Relaxed crystal structures

HfMo (Fd-3m), relaxed in r2SCAN:
{"group": "Fd-3m", "origin": 1, "cell": {"a": 6.612}, "sites": [["Hf", "8a", 0, 0, 0], ["Mo", "8b", 0.5, 0.5, 0.5]]}

HfRh (Cmcm), relaxed in r2SCAN:
{"group": "Cmcm", "cell": {"a": 3.149, "b": 10, "c": 4.456}, "sites": [["Hf", "4c", 0, 0.1412, 0.25], ["Rh", "4c", 0, 0.4071, 0.25]]}

HfRe (Fd-3m), relaxed in PBEsol:
{"group": "Fd-3m", "origin": 1, "cell": {"a": 6.449}, "sites": [["Hf", "8a", 0, 0, 0], ["Re", "8b", 0.5, 0.5, 0.5]]}

HfRh (Pmma), relaxed in r2SCAN:
{"group": "Pmma", "cell": {"a": 4.632, "b": 3.083, "c": 4.827}, "sites": [["Hf", "2e", 0.25, 0, 0.2369], ["Rh", "2f", 0.25, 0.5, 0.7166]]}

HfZn (Pm-3m), relaxed in PBEsol:
{"group": "Pm-3m", "cell": {"a": 3.257}, "sites": [["Hf", "1a", 0, 0, 0], ["Zn", "1b", 0.5, 0.5, 0.5]]}

HfZn (R-3m), relaxed in r2SCAN:
{"group": "R-3m", "cell": {"a": 5.206, "c": 45.034}, "sites": [["Hf", "6c", 0, 0, 0.3433], ["Hf", "6c", 0, 0, 0.4095], ["Hf", "6c", 0, 0, 0.469], ["Hf", "6c", 0, 0, 0.1063], ["Hf", "6c", 0, 0, 0.2264], ["Zn", "3a", 0, 0, 0], ["Zn", "9d", 0.5, 0, 0.5], ["Zn", "18h", 0.498, 0.502, 0.3805]]}

HfZn (R-3m), relaxed in r2SCAN:
{"group": "R-3m", "cell": {"a": 5.244, "c": 57.79}, "sites": [["Hf", "3b", 0, 0, 0.5], ["Hf", "6c", 0, 0, 0.3256], ["Hf", "6c", 0, 0, 0.2739], ["Hf", "6c", 0, 0, 0.2266], ["Hf", "6c", 0, 0, 0.1728], ["Hf", "6c", 0, 0, 0.0818], ["Hf", "6c", 0, 0, 0.4162], ["Zn", "3a", 0, 0, 0], ["Zn", "18h", 0.4977, 0.5023, 0.2967], ["Zn", "18h", 0.5032, 0.4968, 0.206]]}
